Relaxed structures: I4/mmm In(110) on I41/a CaWO4(001)

5 cells of In(110) on 2 of CaWO4(001), with [1-13] along [110]; the film is strained by −0.1% and −1.1% in the plane and +1.7% along its normal. The learned potential PET-MAD placed the film on the substrate, for up to three pairs of terminations. DFT then relaxed up to 6 Å on each side of the interface, with the rest of the substrate held and the rest of the film rigid, and the same atoms of each slab alone.

The interface (Ca14In25O56W14), relaxed in r2SCAN+rVV10:
109
Lattice="5.2217 5.2217 0 -5.2217 5.2217 0 0 0 44.8" pbc="T T F"
O -0.893 1.166 6.923
O 0.888 4.069 6.922
O -0.893 6.388 6.923
O 0.888 9.291 6.922
W -0.005 0.004 7.907
Ca 2.607 2.612 7.931
W -0.005 5.226 7.907
Ca 2.607 7.833 7.931
O -1.293 4.314 8.807
O 3.929 4.314 8.807
O -3.935 6.133 8.809
O 1.287 6.133 8.809
O -1.254 1.751 9.721
O 1.252 3.473 9.723
O -1.254 6.973 9.721
O 1.252 8.695 9.723
W -0.001 2.611 10.67
Ca -2.612 5.222 10.662
Ca 2.609 5.222 10.662
W -0.001 7.832 10.67
O 0.816 1.363 11.649
O -0.818 3.86 11.649
O 0.816 6.584 11.649
O -0.818 9.082 11.649
O -3.429 3.871 12.534
O 1.793 3.87 12.534
O -1.793 6.573 12.534
O 3.429 6.573 12.534
Ca 0 0 13.512
W -2.611 2.611 13.512
W 2.611 2.611 13.512
Ca 0 5.222 13.512
O 1.351 1.793 14.49
O -1.351 3.429 14.49
O 1.351 7.014 14.49
O -1.351 8.651 14.49
O -3.871 4.404 15.349
O 1.351 4.404 15.349
O -1.351 6.04 15.349
O 3.87 6.04 15.349
Ca 0 2.611 16.327
W -2.611 5.222 16.327
W 2.611 5.222 16.327
Ca 0 7.833 16.327
O -1.793 3.962 17.305
O 3.429 3.962 17.305
O -3.429 6.481 17.305
O 1.793 6.481 17.305
O -0.818 1.26 18.163
O 0.818 3.962 18.163
O -0.818 6.481 18.163
O 0.818 9.184 18.163
W 0 0 19.141
Ca -2.611 2.611 19.141
Ca 2.611 2.611 19.141
W 0 5.222 19.141
O -1.26 4.404 20.119
O 3.962 4.403 20.119
O -3.962 6.04 20.119
O 1.26 6.04 20.119
O -1.231 1.784 20.977
O 1.23 3.439 20.977
O -1.225 7.007 20.986
O 1.224 8.659 20.985
W -0.001 2.613 21.971
Ca -2.611 5.224 21.954
Ca 2.61 5.224 21.954
W -0.001 7.835 21.989
O 0.894 1.384 22.928
O -0.895 3.844 22.928
O 0.901 6.604 22.942
O -0.902 9.067 22.942
O -3.552 3.916 23.758
O 1.682 3.923 23.765
O -1.671 6.536 23.759
O 3.537 6.527 23.768
W -2.596 7.846 24.621
W 2.595 7.829 24.622
Ca 0.006 0.025 24.74
Ca -0.007 5.206 24.743
O 1.494 1.761 25.649
O -1.496 3.472 25.65
O 1.449 6.982 25.675
O -1.455 8.699 25.675
In -2.644 5.303 28.312
In -0.624 1.101 28.413
In 0.553 4.266 28.415
In 1.495 7.4 28.364
In -1.55 8.412 28.363
In 1.524 2.165 30.807
In -1.611 3.218 30.807
In 2.562 5.305 30.889
In -0.568 6.307 30.89
In 0.47 9.52 30.891
In 1.948 3.768 33.584
In -1.185 4.812 33.584
In -4.318 5.856 33.584
In 2.992 6.901 33.584
In -0.141 7.945 33.584
In -0.143 2.716 35.931
In -3.276 3.76 35.931
In 4.034 4.804 35.931
In 0.901 5.849 35.931
In -2.232 6.893 35.931
In 1.946 3.762 38.295
In -1.187 4.807 38.295
In -4.32 5.851 38.295
In 2.99 6.895 38.295
In -0.143 7.94 38.295

The strained slab of I4/mmm In(110) alone (In25), relaxed in r2SCAN+rVV10:
25
Lattice="5.2217 5.2217 0 -5.2217 5.2217 0 0 0 23.04" pbc="T T F"
In -0.389 1.123 6.459
In 0.656 4.256 6.459
In -2.477 5.3 6.459
In 1.7 7.389 6.459
In -1.433 8.433 6.459
In 1.7 2.167 8.943
In -1.433 3.211 8.943
In 2.745 5.3 8.943
In -0.388 6.344 8.943
In 0.656 9.477 8.943
In -0.385 1.121 11.52
In 0.659 4.254 11.52
In -2.474 5.298 11.52
In 1.703 7.387 11.52
In -1.43 8.431 11.52
In 1.701 2.157 13.867
In -1.432 3.202 13.867
In 2.746 5.29 13.867
In -0.387 6.335 13.867
In 0.657 9.468 13.867
In -0.387 1.116 16.231
In 0.657 4.248 16.231
In -2.476 5.293 16.231
In 1.701 7.382 16.231
In -1.432 8.426 16.231
